Relaxed structures from a DFT study of the aqueous cleavage of the Si-B bond of Si(OH)3-BH3⁻ (a cluster model of boron-doped silicon) by HF2⁻; 3 further explicit waters

They can include metastable forms and fragments. Learned potentials proposed many of the starting structures.

The reactants' complex (1 B, 2 F, 13 H, 6 O and 1 Si atoms, charge -2, singlet), relaxed in B3LYP-D4 in a continuum of water:
23
pbc="F F F"
O -0.585 -1.648 -0.063
Si 0.387 -0.891 -1.242
O 1.903 -0.904 -0.55
O -0.075 0.734 -1.156
B 0.289 -1.713 -3.036
F -1.629 1.896 1.931
F -2.502 1.429 -0.139
O 0.827 2.473 0.815
O -0.632 -0.587 2.485
O 1.995 0.232 1.996
H -1.404 -2.05 -0.389
H 1.988 -0.521 0.356
H -1.007 0.921 -0.905
H 0.986 -1.067 -3.829
H -0.893 -1.682 -3.406
H 0.679 -2.886 -2.986
H -2.113 1.66 0.852
H -0.009 2.407 1.325
H 0.636 1.906 0.032
H -0.684 -1 1.591
H -1.024 0.306 2.36
H 1.736 1.119 1.656
H 1.132 -0.133 2.303

The products' complex (1 B, 2 F, 13 H, 6 O and 1 Si atoms, charge -2, singlet), relaxed in B3LYP-D4 in a continuum of water:
23
pbc="F F F"
O 1.376 -0.827 0.127
Si 1.541 0.576 -0.662
O 2.58 1.618 0.028
O 0.124 1.305 -0.972
B -1.19 -2.332 -2.763
F -0.703 -1.147 1.499
F 2.274 0.22 -2.059
O -2.046 -0.147 -0.504
O -0.469 0.984 2.949
O 1.7 2.509 2.389
H 0.547 -0.991 0.69
H 2.294 1.99 0.909
H -0.724 0.78 -0.862
H -0.406 -1.429 -3.084
H -1.288 -3.155 -3.685
H -0.782 -2.893 -1.736
H -2.317 -1.846 -2.549
H -2.077 -0.825 -1.211
H -1.64 -0.603 0.282
H -0.566 0.142 2.417
H 0.905 1.952 2.606
H 1.361 3.413 2.314
H -0.492 0.705 3.876

An intermediate (1 B, 2 F, 13 H, 6 O and 1 Si atoms, charge -2, singlet), relaxed in B3LYP-D4 in a continuum of water:
23
pbc="F F F"
O -2.181 -1.626 0.539
Si -1.046 -0.559 0.122
O -1.758 0.459 -0.913
O 0.314 -1.299 -0.312
B -0.142 1.045 1.605
F 2.305 -0.255 -1.202
F -1.694 -3.598 1.896
O 2.06 2.163 -1.98
O -0.603 2.606 -1.942
O 0.753 -3.797 0.974
H -1.968 -2.463 1.126
H -0.159 -3.807 1.371
H 1.171 -0.815 -0.69
H 0.681 0.668 2.417
H -0.897 1.934 1.945
H 0.338 1.226 0.504
H -0.947 0.03 1.622
H 2.512 2.715 -1.325
H 2.178 1.218 -1.656
H 0.386 2.482 -1.937
H -0.764 3.364 -1.359
H 0.749 -2.956 0.472
H -1.286 1.264 -1.275
